Relaxed crystal structures

V6O13 (Fmmm), relaxed in r2SCAN:
{"group": "Fmmm", "cell": {"a": 3.672, "b": 11.813, "c": 19.815}, "sites": [["V", "8h", 0, 0.1483, 0], ["V", "16m", 0, 0.147, 0.1818], ["O", "4a", 0, 0, 0], ["O", "8h", 0, 0.3214, 0], ["O", "8i", 0, 0, 0.1968], ["O", "16m", 0, 0.1518, 0.099], ["O", "16m", 0, 0.1765, 0.2984]]}

VO2 (Imma), no spin, relaxed in r2SCAN:
{"group": "Imma", "cell": {"a": 3.609, "b": 3.87, "c": 8.711}, "sites": [["V", "4e", 0, 0.25, 0.1065], ["O", "4e", 0, 0.25, 0.3486], ["O", "4e", 0, 0.25, 0.8966]]}

VO2 (Pnma), relaxed in r2SCAN:
{"group": "Pbnm", "cell": {"a": 4.807, "b": 9.287, "c": 2.835}, "sites": [["V", "4c", 0.0934, 0.1371, 0.25], ["O", "4c", 0.1192, 0.7673, 0.25], ["O", "4c", 0.7872, 0.9779, 0.25]]}

V6O7 (Fm-3m), relaxed in r2SCAN:
{"group": "Fm-3m", "cell": {"a": 7.892}, "sites": [["V", "24e", 0.2278, 0, 0], ["O", "24d", 0, 0.25, 0.25], ["O", "4b", 0.5, 0.5, 0.5]]}
